Relaxed crystal structures

SeI2 (P42/mnm), relaxed in rev-vdW-DF2:
{"group": "P4_2/mnm", "cell": {"a": 7.926, "c": 3.889}, "sites": [["Se", "2a", 0, 0, 0], ["I", "4f", 0.3167, 0.3167, 0]]}

PbO2 (P42/mnm), relaxed in rev-vdW-DF2:
{"group": "P4_2/mnm", "cell": {"a": 5.034, "c": 3.448}, "sites": [["Pb", "2a", 0, 0, 0], ["O", "4f", 0.3076, 0.3076, 0]]}

PtO2 (P42/mnm), relaxed in rev-vdW-DF2:
{"group": "P4_2/mnm", "cell": {"a": 4.545, "c": 3.233}, "sites": [["Pt", "2a", 0, 0, 0], ["O", "4f", 0.3097, 0.3097, 0]]}

Tl2O (P42/mnm), relaxed in rev-vdW-DF2:
{"group": "P4_2/mnm", "cell": {"a": 7.65, "c": 3.42}, "sites": [["O", "2a", 0, 0, 0], ["Tl", "4f", 0.344, 0.344, 0]]}

Rb2O (P42/mnm), relaxed in rev-vdW-DF2:
{"group": "P4_2/mnm", "cell": {"a": 6.45, "c": 4.379}, "sites": [["O", "2a", 0, 0, 0], ["Rb", "4f", 0.3107, 0.3107, 0]]}

Tl2S (P42/mnm), relaxed in rev-vdW-DF2:
{"group": "P4_2/mnm", "cell": {"a": 8.242, "c": 4.072}, "sites": [["S", "2a", 0, 0, 0], ["Tl", "4f", 0.3319, 0.3319, 0]]}

Ba2Pb (P42/mnm), relaxed in rev-vdW-DF2:
{"group": "P4_2/mnm", "cell": {"a": 7.754, "c": 5.762}, "sites": [["Pb", "2a", 0, 0, 0], ["Ba", "4f", 0.3146, 0.3146, 0]]}

Ba2Pt (P42/mnm), relaxed in rev-vdW-DF2:
{"group": "P4_2/mnm", "cell": {"a": 7.432, "c": 4.62}, "sites": [["Pt", "2a", 0, 0, 0], ["Ba", "4f", 0.2989, 0.2989, 0]]}

Pb2O (P42/mnm), relaxed in rev-vdW-DF2:
{"group": "P4_2/mnm", "cell": {"a": 6.334, "c": 3.469}, "sites": [["O", "2a", 0, 0, 0], ["Pb", "4f", 0.2915, 0.2915, 0]]}

Pb2C (P42/mnm), relaxed in rev-vdW-DF2:
{"group": "P4_2/mnm", "cell": {"a": 6.142, "c": 3.737}, "sites": [["C", "2a", 0, 0, 0], ["Pb", "4f", 0.2977, 0.2977, 0]]}

MgC2 (P42/mnm), relaxed in rev-vdW-DF2:
{"group": "P4_2/mnm", "cell": {"a": 3.932, "c": 4.95}, "sites": [["Mg", "2a", 0, 0, 0], ["C", "4f", 0.3874, 0.3874, 0]]}

MgPo2 (P42/mnm), relaxed in rev-vdW-DF2:
{"group": "P4_2/mnm", "cell": {"a": 6.885, "c": 4.371}, "sites": [["Mg", "2a", 0, 0, 0], ["Po", "4f", 0.2943, 0.2943, 0]]}

BaPo2 (P42/mnm), relaxed in rev-vdW-DF2:
{"group": "P4_2/mnm", "cell": {"a": 6.805, "c": 6.518}, "sites": [["Ba", "2a", 0, 0, 0], ["Po", "4f", 0.3488, 0.3488, 0]]}

BaPo2 (P42/mnm), relaxed in r2SCAN:
{"group": "P4_2/mnm", "cell": {"a": 6.897, "c": 6.56}, "sites": [["Ba", "2a", 0, 0, 0], ["Po", "4f", 0.3513, 0.3513, 0]]}

OsO2 (P42/mnm), relaxed in rev-vdW-DF2:
{"group": "P4_2/mnm", "cell": {"a": 4.481, "c": 3.209}, "sites": [["Os", "2a", 0, 0, 0], ["O", "4f", 0.3087, 0.3087, 0]]}
